Relaxed surfaces of NaHf4N5 (R-3m)

Miller indices refer to the conventional cell with roughly a = 3.2 Å, c = 40.7 Å. A slab's termination, or an adsorbate's site, needn't be the most stable one. Unless it was free, the lattice is the bulk crystal's, which may come from another functional.

A (1 0 -1 10) slab (20 Hf, 25 N and 5 Na atoms), relaxed in r2SCAN:
50
Lattice="3.225 0 0 0 16.4176 0 0 0 24.666" pbc="T T F"
Na 1.613 5.423 7.481
N 0 7.434 7.501
Hf 1.613 8.633 7.737
N 0 0.255 7.774
N 0 10.508 7.778
N 0 13.525 7.752
Hf 1.613 1.871 7.929
N 0 3.226 7.901
Hf 1.613 11.983 7.897
Hf 1.613 15.107 7.975
N 1.613 8.866 9.815
N 1.613 1.901 10.049
Hf 0 3.663 9.973
Na 0 6.906 9.953
N 1.613 11.908 10.007
Hf 0 0.228 10.109
Hf 0 10.179 10.062
Hf 0 13.575 10.088
N 1.613 15.112 10.111
N 1.613 4.968 10.183
N 0 10.469 12.146
N 0 0.29 12.333
N 0 3.508 12.275
Hf 1.613 5.189 12.3
Na 1.613 8.499 12.333
Hf 1.613 15.111 12.312
Hf 1.613 1.886 12.354
Hf 1.613 11.808 12.366
N 0 13.489 12.391
N 0 6.529 12.52
N 1.613 12.03 14.483
Hf 0 0.352 14.557
N 1.613 1.885 14.555
Hf 0 3.422 14.578
Hf 0 6.818 14.604
N 1.613 15.096 14.617
N 1.613 5.089 14.659
Na 0 10.092 14.713
Hf 0 13.334 14.693
N 1.613 8.131 14.851
Hf 1.613 1.89 16.691
Hf 1.613 15.127 16.737
Hf 1.613 5.014 16.769
N 0 13.771 16.765
N 0 0.325 16.892
N 0 3.472 16.914
N 0 6.489 16.888
Hf 1.613 8.365 16.929
N 0 9.563 17.165
Na 1.613 11.574 17.185

A (0001) slab (8 Hf, 10 N and 2 Na atoms), relaxed in r2SCAN:
20
Lattice="3.225 0 0 0 5.5859 0 0 0 28.5227" pbc="T T F"
Na 0 0.063 7.634
N 1.613 4.684 9.241
N 0 1.826 9.311
Hf 0 3.702 10.153
Hf 1.613 0.94 10.253
N 1.613 2.805 11.662
N 0 5.571 11.693
Hf 0 1.869 13.003
Hf 1.613 4.648 12.988
N 1.613 0.931 14.261
N 0 3.724 14.261
Hf 1.613 2.8 15.535
Hf 0 5.579 15.519
N 0 1.877 16.83
N 1.613 4.643 16.861
Hf 1.613 0.922 18.269
Hf 0 3.746 18.37
N 0 0.036 19.212
N 1.613 2.763 19.281
Na 0 1.799 20.889

A (10-17) slab (40 Hf, 50 N and 10 Na atoms), relaxed in r2SCAN:
100
Lattice="6.4501 0 0 -1.6125 15.0111 0 0 0 27.5801" pbc="T T F"
Na 0 0.839 6.529
N 1.575 2.316 7.409
N 4.875 2.316 7.409
Hf 3.225 3.34 7.905
Hf 0 3.438 7.956
N 1.611 5.194 8.323
N 4.839 5.194 8.323
Hf 0 6.612 8.688
Hf 3.225 6.593 8.68
N 1.614 8.145 8.779
N 4.837 8.145 8.779
Hf 0 9.657 9.246
Hf 3.225 9.653 9.243
N 1.613 11.222 9.28
N 4.838 11.22 9.281
Na 1.628 1.108 9.637
Na 4.822 1.108 9.638
Hf 0.003 12.776 9.698
Hf 3.222 12.775 9.698
N 1.613 14.114 9.89
N 4.837 14.124 9.863
N 0 3.202 10.038
N 3.225 3.183 10.009
Hf 1.619 4.428 10.504
Hf 4.831 4.428 10.504
N 0 6.174 10.75
N 3.225 6.167 10.745
Hf 1.614 7.803 11.094
Hf 4.836 7.802 11.093
N -0.001 9.313 11.351
N 3.226 9.313 11.35
Hf 1.613 10.827 11.591
Hf 4.837 10.828 11.591
N -0.003 12.486 11.795
N 3.228 12.487 11.796
Hf 1.612 14.236 12.002
Hf 4.838 14.241 11.996
N 1.612 0.483 12.408
N 4.838 0.483 12.408
Na 0 2.417 12.485
Na 3.225 2.414 12.489
N 1.614 4.397 12.611
N 4.836 4.398 12.612
Hf 0.001 5.685 13.038
Hf 3.224 5.688 13.041
N 1.612 7.345 13.345
N 4.838 7.347 13.34
Hf 0.001 8.963 13.519
Hf 3.224 8.963 13.519
N 1.612 10.537 13.791
N 4.838 10.537 13.789
Hf -0.001 12.111 14.061
Hf 3.226 12.11 14.062
N 1.612 13.727 14.24
N 4.838 13.728 14.236
Hf 1.612 0.377 14.542
Hf 4.838 0.375 14.539
N -0.001 1.665 14.969
N 3.226 1.665 14.969
Na 1.613 3.646 15.095
Na 4.837 3.649 15.091
N 0.001 5.58 15.172
N 3.224 5.58 15.173
Hf 1.612 6.833 15.584
Hf 4.838 6.838 15.578
N 0.003 8.588 15.785
N 3.222 8.587 15.784
Hf 1.613 10.246 15.989
Hf 4.837 10.247 15.989
N 0.001 11.761 16.229
N 3.224 11.761 16.23
Hf 1.614 13.272 16.487
Hf 4.836 13.271 16.487
N 0 14.899 16.83
N 3.225 14.907 16.835
Hf -0.007 1.635 17.076
Hf 3.232 1.635 17.077
N 1.613 2.86 17.542
N 4.838 2.88 17.571
N 1.613 6.949 17.718
N 4.838 6.96 17.69
Na -0.015 4.955 17.943
Na 3.24 4.955 17.942
Hf -0.003 8.298 17.882
Hf 3.228 8.299 17.882
N 1.613 9.854 18.299
N 4.837 9.852 18.3
Hf 0 11.416 18.334
Hf 3.225 11.42 18.337
N 1.613 12.929 18.801
N 4.836 12.929 18.801
Hf 0 14.462 18.892
Hf 3.225 14.48 18.9
N 0.002 0.869 19.257
N 3.223 0.868 19.257
Hf 1.613 2.625 19.624
Hf 4.838 2.723 19.675
N 0.037 3.747 20.171
N 3.188 3.747 20.171
Na 1.613 5.223 21.051

A (10-14) slab (32 Hf, 40 N and 8 Na atoms), relaxed in r2SCAN:
80
Lattice="6.4501 0 0 0 14.0261 0 0 0 25.7709" pbc="T T F"
Na 0 0.815 6.715
N 0 7.29 7.716
N 1.575 2.118 7.853
N 4.875 2.118 7.853
Hf 1.571 8.522 8.2
Hf 4.879 8.522 8.2
Hf 0 3.142 8.54
Hf 3.225 3.062 8.478
N 0 10.03 8.631
N 3.225 10.04 8.678
N 1.626 4.816 9.199
N 4.824 4.816 9.199
Hf 1.625 11.471 9.328
Hf 4.825 11.471 9.328
Hf 0 6.197 9.481
Hf 3.225 6.153 9.624
N 0 12.762 9.761
N 3.225 12.757 9.776
Na 1.623 0.673 9.896
Na 4.827 0.673 9.896
N 1.61 7.712 10.189
N 4.84 7.712 10.189
N 0 2.646 10.58
N 3.225 2.632 10.553
Hf 0 9.201 10.802
Hf 3.225 9.201 10.795
Hf 1.616 3.794 11.207
Hf 4.834 3.794 11.207
N 1.613 10.778 11.323
N 4.837 10.778 11.323
N 0 5.5 11.782
N 3.225 5.493 11.768
Hf 0 12.444 11.845
Hf 3.225 12.446 11.858
Hf 1.6 7.013 12.307
Hf 4.85 7.013 12.307
N 1.609 13.6 12.479
N 4.841 13.6 12.479
Na 0 1.484 12.885
Na 3.225 1.483 12.886
N 0 8.5 12.905
N 3.225 8.492 12.866
N 1.616 3.392 13.292
N 4.835 3.392 13.292
Hf 1.625 9.98 13.464
Hf 4.825 9.98 13.464
Hf 0 4.546 13.913
Hf 3.225 4.548 13.926
N 0 11.499 14.003
N 3.225 11.493 13.989
N 1.612 6.214 14.448
N 4.838 6.214 14.448
Hf 1.609 13.198 14.564
Hf 4.841 13.198 14.564
Hf 0 7.792 14.975
Hf 3.225 7.791 14.969
N 0 0.335 15.218
N 3.225 0.321 15.191
N 1.615 9.28 15.582
N 4.835 9.28 15.582
Na 1.602 2.293 15.875
Na 4.848 2.293 15.875
N 0 4.235 15.995
N 3.225 4.23 16.01
Hf 0 10.839 16.146
Hf 3.225 10.795 16.29
Hf 1.6 5.521 16.443
Hf 4.85 5.521 16.443
N 1.599 12.177 16.572
N 4.851 12.177 16.572
N 0 6.952 17.093
N 3.225 6.962 17.14
Hf 3.225 13.85 17.23
Hf 0 13.93 17.293
Hf 1.654 8.47 17.571
Hf 4.796 8.47 17.571
N 1.65 0.848 17.918
N 4.8 0.848 17.918
N 3.225 9.702 18.055
Na 3.225 2.151 19.056
